Relaxed structures from a DFT study of a free-standing (111) film of 5 cation layers cut from cubic (Fm-3m) HfO2; with 2 H2O taken up on each face per 44 Å² cell

They can include metastable forms, forms that only their symmetry keeps from distorting, and reference structures, such as a clean host or a free molecule. Many lattices were held, and may come from another functional. Learned potentials proposed many of the starting structures, and made any amorphous part.

A film (8 H, 20 Hf and 44 O atoms), relaxed in r2SCAN+rVV10:
72
Lattice="7.1274 0 0 3.5637 6.1725 0 0 0 31.1" pbc="T T F"
H 6.797 1.898 7.014
H 2.374 2.174 7.422
H 1.03 0.181 7.562
O 7.507 1.741 7.644
H 2.541 0.318 7.664
O 3.132 1.705 7.796
O 5.373 5.771 7.766
O 7.238 4.2 9.05
O 5.348 0.846 9.092
O 3.529 4.163 9.101
Hf 7.086 2.073 9.602
Hf 8.943 5.092 9.642
Hf 3.692 2.083 9.708
Hf 5.374 4.993 9.772
O 5.433 3.018 10.327
O 0.387 0.221 10.405
O 1.779 2.693 10.374
O 3.28 0.157 10.475
O 9.016 5.087 11.624
O 3.69 2.203 11.945
O 5.288 4.942 11.936
O 7.053 2.106 12.071
Hf 3.556 0.007 12.542
Hf 0.042 0.016 12.594
Hf 1.792 3.044 12.593
Hf 5.379 3.05 12.679
O 1.869 0.974 13.153
O 5.284 0.793 13.368
O 7.31 4.293 13.367
O 3.407 4.208 13.472
O 5.46 3.029 14.683
O 7.231 0.187 14.79
O 8.799 2.907 14.797
O 3.473 0.048 14.993
Hf 3.552 4.121 15.51
Hf 1.791 1.023 15.592
Hf 5.33 1.004 15.551
Hf 7.142 4.142 15.551
O 9.001 5.102 16.11
O 3.678 2.237 16.3
O 5.235 4.964 16.315
O 7.011 2.115 16.419
O 1.942 0.947 17.631
O 5.162 0.859 17.745
O 7.192 4.357 17.723
O 3.464 4.151 17.95
Hf 7.075 2.064 18.423
Hf 3.553 2.1 18.51
Hf 5.301 5.129 18.505
Hf 8.915 5.138 18.56
O 5.425 3.052 19.032
O 7.19 0.175 19.15
O 8.753 2.936 19.17
O 3.45 0.049 19.478
O 9.183 4.974 20.627
O 3.557 2.494 20.689
O 4.996 4.94 20.735
O 7.018 2.09 20.775
Hf 8.758 3.029 21.328
Hf 7.079 0.117 21.397
Hf 5.374 3.053 21.498
Hf 7.059 6.169 21.46
O 5.177 0.935 22.011
O 1.837 1.02 22.001
O 7.141 4.246 22.05
O 2.309 3.423 23.333
O 3.468 5.624 23.311
H 2.563 4.415 23.438
H 3.204 3.041 23.537
O 4.877 3.255 23.456
H 4.254 5.201 23.683
H 5.366 2.718 24.086

A film (8 H, 20 Hf and 44 O atoms), relaxed in r2SCAN+rVV10:
72
Lattice="7.1274 0 0 3.5637 6.1725 0 0 0 31.6" pbc="T T F"
H 6.543 1.747 6.991
H 4.762 4.833 6.991
O 7.302 2.151 7.416
O 5.52 5.237 7.417
H 2.249 1.296 7.706
H 7.594 4.383 7.706
O 2.373 1.373 8.662
O 7.719 4.459 8.662
O 5.429 1.078 9.096
O 3.647 4.165 9.096
Hf 7.344 2.182 9.407
Hf 5.563 5.269 9.408
Hf 3.911 2.26 9.828
Hf 9.256 5.346 9.828
O 0.464 0.268 10.151
O 5.809 3.354 10.151
O 8.9 3.08 10.571
O 7.118 6.167 10.571
O 3.953 2.282 11.823
O 9.298 5.368 11.823
O 7.078 2.028 12.218
O 5.296 5.115 12.217
Hf 3.637 0.041 12.614
Hf 1.855 3.127 12.614
Hf 0.176 0.101 12.87
Hf 5.522 3.187 12.87
O 2.092 1.207 13.299
O 7.438 4.293 13.299
O 5.209 0.95 13.665
O 3.427 4.036 13.665
O 0.247 0.142 14.886
O 5.593 3.228 14.886
O 8.729 2.981 15.243
O 6.947 6.068 15.243
Hf 5.297 0.999 15.694
Hf 3.515 4.086 15.694
Hf 1.826 1.053 15.905
Hf 7.171 4.139 15.905
O 3.738 2.157 16.356
O 9.084 5.243 16.356
O 6.875 1.91 16.714
O 5.093 4.997 16.714
O 1.913 1.103 17.935
O 7.258 4.189 17.935
O 5.03 0.845 18.301
O 3.248 3.931 18.301
Hf 6.946 1.951 18.729
Hf 5.164 5.037 18.73
Hf 3.486 2.011 18.986
Hf 8.831 5.097 18.986
O 0.044 0.024 19.383
O 5.389 3.11 19.383
O 8.515 2.856 19.777
O 6.733 5.942 19.777
O 3.568 2.057 21.029
O 8.913 5.143 21.03
O 6.658 1.784 21.449
O 4.876 4.87 21.449
Hf 8.556 2.88 21.772
Hf 6.774 5.966 21.772
Hf 5.123 2.956 22.193
Hf 10.468 6.042 22.193
O 1.692 0.975 22.504
O 7.038 4.061 22.504
O 4.747 0.68 22.938
O 2.966 3.766 22.938
H 4.873 0.754 23.894
H 3.091 3.84 23.894
O 5.169 2.98 24.184
O 10.514 6.066 24.183
H 0.569 0.322 24.609
H 5.914 3.408 24.609
